Relaxed structures from a DFT study of an O vacancy near the interface of HfO2/SiO2 on Si(001)

They can include metastable forms and reference structures, such as a clean host or a free molecule. Learned potentials proposed many of the starting structures, and made any amorphous part.

A periodic cell (H8Hf66O259Si244), relaxed in HSE06:
577
Lattice="10.8885 10.8885 0 -10.8885 10.8885 0 1.0762 -0.3654 37.9438" pbc="T T T"
O -8.062 13.563 0.141
Si -6.856 14.676 0.074
O -2.558 8.101 0.209
O 2.865 13.604 0.151
O -2.558 18.985 0.198
Si -1.418 9.256 0.263
Si 4.04 14.729 0.287
Si -1.419 20.142 0.263
Si 1.566 1.688 0.412
Si 2.025 7.043 0.362
Si -6.781 9.377 0.421
Si 4.117 9.384 0.42
Si 1.605 12.608 0.418
Si 2.011 17.928 0.369
Si -3.681 6.967 0.496
Si -3.676 17.85 0.499
Si -1.709 3.562 0.616
Si -3.36 12.669 0.581
Si 7.51 12.673 0.575
Si -1.695 14.451 0.619
Si 0.257 8.134 1.534
Si 0.25 19.023 1.542
Si 3.075 5.41 1.624
Si -8.068 10.921 1.613
Si 2.837 10.932 1.616
Si -5.229 13.67 1.583
Si -5.249 8.187 1.743
Si 5.644 8.183 1.74
Si -2.391 10.889 1.72
Si 8.485 10.891 1.709
Si 5.678 13.659 1.659
Si 3.033 16.338 1.713
Si -2.575 5.376 1.796
Si -2.568 16.263 1.797
Si 0.099 2.745 1.851
Si 0.114 13.64 1.856
Si -6.614 12.267 2.935
Si 1.59 4.144 3.016
Si -1.091 6.783 2.982
Si -9.358 9.516 2.995
Si 1.535 9.52 2.987
Si -3.847 9.561 3.042
Si 7.04 9.56 3.041
Si 4.277 12.256 2.974
Si -1.095 17.671 2.99
Si -6.541 6.792 3.118
Si 4.346 6.763 3.081
Si -3.978 14.978 3.118
Si 1.569 15.037 3.064
Si -1.106 1.278 3.188
Si -3.959 4.098 3.153
Si -1.093 12.168 3.189
Si -7.95 13.618 4.348
Si -2.537 2.696 4.428
Si 0.238 5.472 4.403
Si -7.973 8.178 4.377
Si -2.474 8.152 4.358
Si 2.92 8.161 4.352
Si -5.256 10.917 4.355
Si 5.635 10.904 4.374
Si -2.546 13.585 4.408
Si 2.935 13.617 4.371
Si 0.219 16.366 4.431
Si -2.477 19.042 4.36
Si -5.241 5.458 4.527
Si -10.629 10.823 4.485
Si 0.267 10.822 4.487
Si -5.242 16.339 4.509
Si -1.139 4.081 5.744
Si -6.597 9.541 5.738
Si 4.29 9.521 5.735
Si -1.16 14.968 5.749
Si 4.256 4.069 5.779
Si -3.824 6.826 5.789
Si 1.576 6.83 5.756
Si -1.146 9.485 5.781
Si -3.905 12.243 5.759
Si 1.613 12.248 5.776
Si 6.985 12.241 5.769
Si -9.274 12.252 5.763
Si 4.257 14.96 5.793
Si -3.83 17.708 5.781
Si 1.572 17.723 5.77
Si -1.148 20.374 5.784
Si 0.222 2.718 7.11
Si -2.483 5.437 7.14
Si 2.916 5.46 7.114
Si 0.214 8.144 7.144
Si -5.222 8.187 7.115
Si 5.666 8.176 7.116
Si -7.931 10.899 7.139
Si -2.523 10.877 7.093
Si 2.959 10.888 7.139
Si 8.367 10.875 7.099
Si -5.248 13.608 7.12
Si 0.212 13.606 7.11
Si 5.642 13.607 7.127
Si -2.494 16.325 7.144
Si 2.914 16.35 7.122
Si 0.211 19.037 7.152
Si -1.166 1.354 8.454
Si -3.879 4.073 8.476
Si 1.566 4.105 8.469
Si -6.589 6.804 8.47
Si -1.138 6.796 8.517
Si 4.298 6.798 8.47
Si -9.312 9.522 8.479
Si -3.857 9.539 8.482
Si 1.576 9.516 8.478
Si 7.029 9.534 8.482
Si -1.171 12.24 8.454
Si -6.57 12.259 8.505
Si 4.318 12.253 8.504
Si -3.887 14.961 8.478
Si 1.56 14.992 8.47
Si -1.143 17.684 8.518
Si 2.957 2.776 9.818
Si -5.234 5.439 9.838
Si 5.651 5.437 9.842
Si -7.932 8.174 9.839
Si 2.957 8.17 9.839
Si 0.172 10.858 9.805
Si 11.062 10.861 9.809
Si -2.538 13.587 9.835
Si 8.354 13.587 9.835
Si 2.954 13.661 9.815
Si 0.216 5.432 9.866
Si -2.518 8.168 9.857
Si 8.369 8.167 9.86
Si -5.191 10.904 9.851
Si 5.698 10.901 9.851
Si 0.212 16.321 9.867
Si 1.565 1.371 11.053
Si 1.563 12.257 11.051
Si -1.198 4.076 11.176
Si -3.897 6.809 11.198
Si 1.59 6.812 11.198
Si 6.989 6.808 11.2
Si -6.529 9.526 11.179
Si -1.179 9.53 11.243
Si 4.358 9.524 11.179
Si 9.709 9.53 11.243
Si -1.201 14.964 11.177
Si 4.319 14.986 11.245
Si 1.589 17.702 11.196
Si 4.318 4.098 11.252
Si -3.859 12.239 11.268
Si 7.031 12.238 11.266
Si 0.178 2.646 12.413
Si -7.918 10.966 12.383
Si 2.97 10.965 12.381
Si 0.176 13.533 12.411
Si -2.548 5.456 12.551
Si 2.969 5.51 12.588
Si -5.203 8.172 12.614
Si 0.223 8.166 12.556
Si 5.685 8.172 12.615
Si -5.209 13.611 12.639
Si 5.679 13.611 12.634
Si -2.549 16.344 12.554
Si 2.969 16.398 12.584
Si 0.223 19.054 12.557
Si -2.554 10.841 12.676
Si 8.335 10.841 12.677
Si 1.533 4.037 13.686
Si -9.219 9.598 13.723
Si 1.67 9.597 13.723
Si 1.533 14.925 13.682
Si -1.156 6.81 13.907
Si -6.609 12.197 13.909
Si -1.101 12.204 13.905
Si 4.279 12.198 13.906
Si 9.789 12.204 13.905
Si -1.157 17.699 13.908
Si -6.634 6.916 14.03
Si 4.254 6.918 14.032
Si -3.875 15.006 14.005
Si 7.013 15.005 14.001
Si -3.881 9.471 14.13
Si 7.008 9.472 14.131
Si 2.622 2.514 15.048
Si 0.045 5.173 15.043
Si 2.622 13.403 15.046
Si 0.046 16.06 15.042
Si 0.564 0.179 15.142
Si 0.564 11.068 15.14
Si -2.163 2.961 15.163
Si -7.607 8.774 15.199
Si 3.282 8.775 15.199
Si -5.787 10.397 15.208
Si 5.101 10.399 15.207
Si -2.163 13.849 15.166
Si -5.032 5.761 15.295
Si 5.857 5.763 15.297
Si -2.643 7.838 15.447
Si 8.246 7.839 15.448
O 1.565 1.39 15.579
O -1.049 4.078 15.64
O 1.565 12.278 15.577
O -1.047 14.965 15.641
O -3.822 6.758 15.746
O 7.067 6.759 15.748
H 0.827 5.795 16.132
H 0.829 16.682 16.131
O 3.042 3.326 16.391
O 3.04 14.216 16.389
O 0.323 10.25 16.543
O -2.716 13.083 16.499
O 8.171 13.084 16.496
O 0.324 21.138 16.544
H -5.507 10.823 16.609
H 5.381 10.827 16.607
O 5.126 5.402 16.707
O 2.503 8.664 16.671
O 5.128 16.286 16.705
O 2.503 19.552 16.671
O -1.974 8.095 16.934
O -1.973 18.985 16.935
Si 1.295 9.37 17.517
Si 1.297 20.259 17.519
Si 2.582 3.39 17.939
Si 2.581 14.279 17.937
O -4.417 14.434 17.887
O 6.471 14.43 17.89
O -0.847 5.929 17.983
Si -3.027 13.613 17.994
Si 7.862 13.61 17.993
O -0.846 16.819 17.984
O 1.066 3.997 18.069
Si 5.313 4.646 18.112
O 1.066 14.886 18.069
Si 5.314 15.533 18.111
Si -1.093 7.517 18.179
O 0.345 8.256 18.2
Si -1.092 18.407 18.181
O 0.345 19.146 18.203
O -1.669 3.491 18.472
O -1.669 14.381 18.473
O 3.824 4.212 18.611
Si -0.39 4.508 18.634
O -8.23 12.799 18.558
O 2.657 12.799 18.555
O 3.824 15.1 18.61
Si -0.39 15.397 18.635
O -8.919 10.272 18.681
O 1.967 10.272 18.68
O -3.422 12.403 18.964
O 7.471 12.397 18.959
O -4.948 5.566 19.287
O 5.939 5.566 19.289
Si -8.829 11.66 19.514
Si 2.058 11.66 19.512
O -1.861 7.765 19.615
O -1.86 18.654 19.617
O 0.555 1.271 19.886
O 0.554 12.161 19.885
O -4.232 10.094 19.976
O 6.659 10.091 19.975
O -0.184 4.741 20.207
O -0.184 15.63 20.208
Si 7.528 11.449 20.251
Si -3.362 11.451 20.253
O -1.77 11.157 20.452
O 9.119 11.156 20.456
Si -4.516 5.199 20.805
Si -4.517 16.086 20.807
O -7.964 11.5 20.863
O 2.923 11.499 20.859
Si -0.503 1.043 21.057
O -3.075 4.547 21.094
Si -0.505 11.931 21.055
O -3.077 15.435 21.094
Si -1.691 8.001 21.214
Si -1.693 18.889 21.217
Hf -4.898 8.815 21.299
Hf 5.99 8.812 21.297
O -5.623 15.066 21.444
O 5.266 15.068 21.441
O -4.523 6.674 21.498
O 6.362 6.672 21.502
O -0.534 8.959 21.613
O -3.824 12.114 21.641
O 7.062 12.116 21.636
O -0.538 19.848 21.619
O 3.241 5.783 21.677
O 3.24 16.672 21.675
Hf -1.18 4.479 21.824
Hf -1.182 15.367 21.823
O -0.858 2.428 21.897
O -6.743 8.252 21.878
O 4.146 8.25 21.887
O -0.861 13.316 21.896
O -3.039 8.569 22.029
O 7.846 8.568 22.03
O -1.577 6.588 22.062
O -1.58 17.476 22.063
O 2.842 3.172 22.181
Si 3.877 4.393 22.205
O 1.551 7.726 22.159
O 2.84 14.062 22.177
Si 3.876 15.282 22.2
O 1.553 18.618 22.155
O 0.152 0.296 22.339
O 0.149 11.184 22.337
Si 3.011 7.211 22.38
Si 3.012 18.103 22.375
O -5.476 10.277 22.583
O 5.413 10.274 22.579
Hf -7.759 11.949 22.777
Hf 3.125 11.949 22.773
Hf 0.692 9.256 23.133
Hf 0.694 20.146 23.134
O 0.381 4.821 23.154
O 0.379 15.711 23.151
Hf -3.316 6.653 23.32
O -8.296 9.984 23.286
O 2.588 9.983 23.283
Hf -3.319 17.539 23.323
Hf -4.317 11.758 23.532
Hf 6.571 11.757 23.526
O -6.006 12.844 23.582
O 4.881 12.842 23.573
O 1.58 1.841 23.728
O 1.576 12.73 23.723
O -4.426 5.032 23.829
O -4.427 15.917 23.836
O 3.832 4.625 23.858
O -2.041 4.886 23.945
O 3.831 15.512 23.854
O -2.043 15.774 23.948
Hf -0.457 1.566 23.954
O -5.013 7.63 24.042
O 5.874 7.626 24.048
Hf -0.46 12.453 23.951
O -2.491 12.896 24.008
O 8.4 12.893 24.005
O 3.345 18.125 24.047
O 3.342 7.234 24.052
Hf -6.449 9.217 24.133
Hf 4.437 9.215 24.129
Hf 1.836 3.85 24.186
Hf 1.834 14.74 24.181
Hf -0.472 6.054 24.731
O 0.566 7.85 24.665
O -0.258 10.636 24.739
O 10.635 10.636 24.74
Hf -0.473 16.942 24.731
O 0.565 18.739 24.664
O -2.171 7.459 24.782
O -2.172 18.345 24.783
O -4.677 10.178 24.903
O 6.212 10.176 24.897
Hf 5.035 5.94 24.999
Hf -3.396 14.518 25.026
Hf 7.491 14.517 25.017
Hf 5.036 16.83 24.993
O -7.183 11.241 25.078
O 3.703 11.24 25.072
O 0.111 3.081 25.268
O 0.106 13.971 25.263
O 1.366 5.506 25.46
O -4.32 12.588 25.536
O 6.566 12.587 25.527
O 1.366 16.393 25.457
Hf -6.358 13.095 25.721
Hf 4.528 13.098 25.708
O 2.707 3.028 25.903
O 2.704 13.915 25.895
O -5.312 14.917 25.943
O 5.577 14.918 25.934
Hf 2.148 7.336 26.017
O -7.187 8.793 26.03
O 3.7 8.795 26.03
Hf 2.149 18.225 26.013
O -4.201 6.293 26.334
O 6.689 6.288 26.339
O 3.745 6.045 26.516
O -2.289 9.788 26.527
O 8.604 9.786 26.522
O 3.746 16.934 26.51
O -1.111 6.018 26.607
O -1.111 16.904 26.608
Hf -2.596 7.602 26.783
Hf 8.295 7.598 26.784
Hf -0.37 10.449 26.795
Hf 10.523 10.447 26.795
Hf -4.071 10.67 26.766
Hf 6.821 10.663 26.757
O 1.454 0.791 26.869
O -2.91 3.775 26.913
O 1.273 9.141 26.878
Hf -7.871 10.489 26.918
Hf 3.012 10.491 26.915
O 1.449 11.681 26.863
O -2.913 14.659 26.925
O 1.276 20.028 26.877
O -0.962 1.474 27.054
O -0.968 12.365 27.056
Hf 0.934 2.728 27.172
Hf 0.926 13.618 27.165
O -6.2 11.804 27.361
O 4.684 11.809 27.35
O -4.393 8.849 27.571
O 6.502 8.843 27.567
Hf -4.386 4.94 27.899
Hf -4.387 15.824 27.907
O -0.921 7.953 28.022
O -0.919 18.84 28.022
O 1.934 6.918 28.074
O 1.933 17.805 28.068
O -0.508 3.932 28.206
O -3.637 12.05 28.199
O 7.253 12.048 28.183
O -0.511 14.822 28.21
O 2.237 3.8 28.335
O 2.233 14.69 28.323
Hf -2.023 13.405 28.396
Hf 8.865 13.406 28.384
Hf 3.37 5.485 28.501
O -2.87 6.193 28.548
O -5.983 14.583 28.484
O 4.901 14.59 28.472
Hf 3.372 16.373 28.494
O -2.869 17.078 28.552
Hf -0.939 5.877 28.747
Hf -0.937 16.767 28.75
O -5.679 6.418 28.849
O 5.209 6.416 28.852
O -8.116 9.73 28.878
O 2.765 9.735 28.879
O -0.275 10.347 28.874
O 10.619 10.345 28.876
Hf 0.823 8.53 28.98
Hf 0.83 19.417 28.979
Hf -5.294 12.792 29.239
Hf 5.587 12.789 29.203
O 0.926 1.886 29.373
Hf -5.131 8.356 29.398
Hf 5.763 8.353 29.395
O 0.911 12.774 29.365
O -3.603 14.367 29.432
O 7.29 14.373 29.412
O -5.49 10.508 29.671
O 5.398 10.505 29.651
O -7.159 12.415 29.919
O 3.722 12.416 29.901
O 0.168 6.954 30.114
O 0.171 17.846 30.115
Hf 2.359 2.987 30.224
Hf 2.347 13.877 30.207
O -1.628 12.775 30.282
O 9.264 12.776 30.269
O 2.902 5.114 30.389
O -3.521 8.233 30.383
O 7.368 8.226 30.385
O 2.887 16.012 30.377
Hf -7.292 10.384 30.535
Hf 3.603 10.388 30.526
Hf -0.007 11.391 30.591
Hf 10.892 11.392 30.588
O -1.354 4.661 30.764
O -1.353 15.552 30.769
O -6.484 8.5 30.904
O 4.412 8.505 30.902
O 0.893 9.375 30.887
O 0.913 20.266 30.886
O 5.85 13.395 31.247
O -5.05 13.425 31.301
Hf 7.921 14.145 31.402
Hf -2.97 14.151 31.419
O 1.951 0.868 31.618
O 1.933 11.755 31.608
O 1.057 3.704 31.672
O 1.062 14.594 31.669
Si -3.182 8.426 31.947
Si 7.714 8.423 31.948
Si -0.313 4.51 31.978
Si -0.306 15.401 31.978
O 3.505 3.409 32.109
O -3.821 4.936 32.095
Hf 0.264 7.879 32.142
O 3.51 14.294 32.063
O -3.813 15.829 32.121
Hf 0.274 18.77 32.142
O -1.723 7.863 32.2
O -1.714 18.752 32.197
O 2.394 7.231 32.257
O -3.428 9.97 32.33
O 7.469 9.968 32.324
O -1.016 10.999 32.289
O 9.881 11.001 32.28
O 2.399 18.122 32.265
Hf 2.507 5.204 32.466
Si 4.824 13.498 32.514
Hf 2.518 16.095 32.459
O 0.345 5.829 32.619
O -3.072 12.616 32.647
O 7.816 12.61 32.633
Si -6.062 13.523 32.592
O 0.355 16.719 32.617
O -7.666 9.865 32.71
O 3.201 9.857 32.698
O -4.384 7.606 32.766
O 6.516 7.608 32.776
Si -2.484 11.154 32.937
Si 8.413 11.152 32.929
O -6.638 12.037 32.934
O 4.24 12.02 32.877
O 4.733 5.977 32.965
Hf -6.831 7.974 32.969
Hf 4.049 7.973 32.961
Si -8.141 11.386 33.012
Si 2.731 11.378 32.994
O 4.729 16.858 32.952
O -1.117 3.606 33.092
Si -4.512 5.956 33.102
Si 6.378 5.963 33.119
O -1.104 14.495 33.097
O 0.29 8.718 33.938
O 5.427 14.198 33.855
O 0.29 19.609 33.938
O -5.488 14.219 33.957
O 1.911 0.795 34.322
O 1.915 11.681 34.316
O 2.429 5.234 34.422
O 2.441 16.11 34.419
O -3.709 5.855 34.517
O -3.715 16.744 34.54
O -2.648 10.974 34.558
O 8.267 10.969 34.551
Si -0.915 3.446 34.75
O 3.403 7.651 34.817
Si -0.889 14.337 34.753
O 3.417 18.523 34.823
O 0.601 2.885 35.105
O 0.632 13.783 35.102
O -1.269 4.916 35.303
O -1.636 7.467 35.255
O -2.073 13.4 35.28
O 3.487 13.418 35.342
O 8.778 13.406 35.269
O -1.258 15.805 35.304
O -1.632 18.354 35.263
O 3.45 2.551 35.392
Si 2.436 6.485 35.437
Si -0.144 8.144 35.371
Si 5.11 13.676 35.382
Si 2.445 17.357 35.441
Si -0.136 19.029 35.37
Si 1.928 1.948 35.471
Si -2.415 6.067 35.486
O 6.196 12.453 35.52
Si 1.958 12.841 35.457
Si -5.802 13.718 35.523
Si -2.405 16.954 35.492
Si -3.058 12.144 35.589
Si 7.808 12.135 35.566
O -4.659 12.52 35.608
O 0.931 6.999 35.743
O 0.938 17.88 35.73
O -0.094 9.222 36.614
O 5.439 14.674 36.629
O -0.084 20.105 36.615
O 1.823 1.221 36.914
O 2.882 5.909 36.889
O 1.875 12.138 36.913
O 2.865 16.786 36.903
O -3.038 6.004 36.982
O -3.036 16.871 36.988
O -2.682 11.654 37.07
O 8.146 11.679 37.067
H -0.157 3.622 37.229
H -5.06 9.587 37.156
H 5.839 9.597 37.156
H -0.14 14.508 37.233
O -6.782 7.875 37.892
O 4.108 7.892 37.887
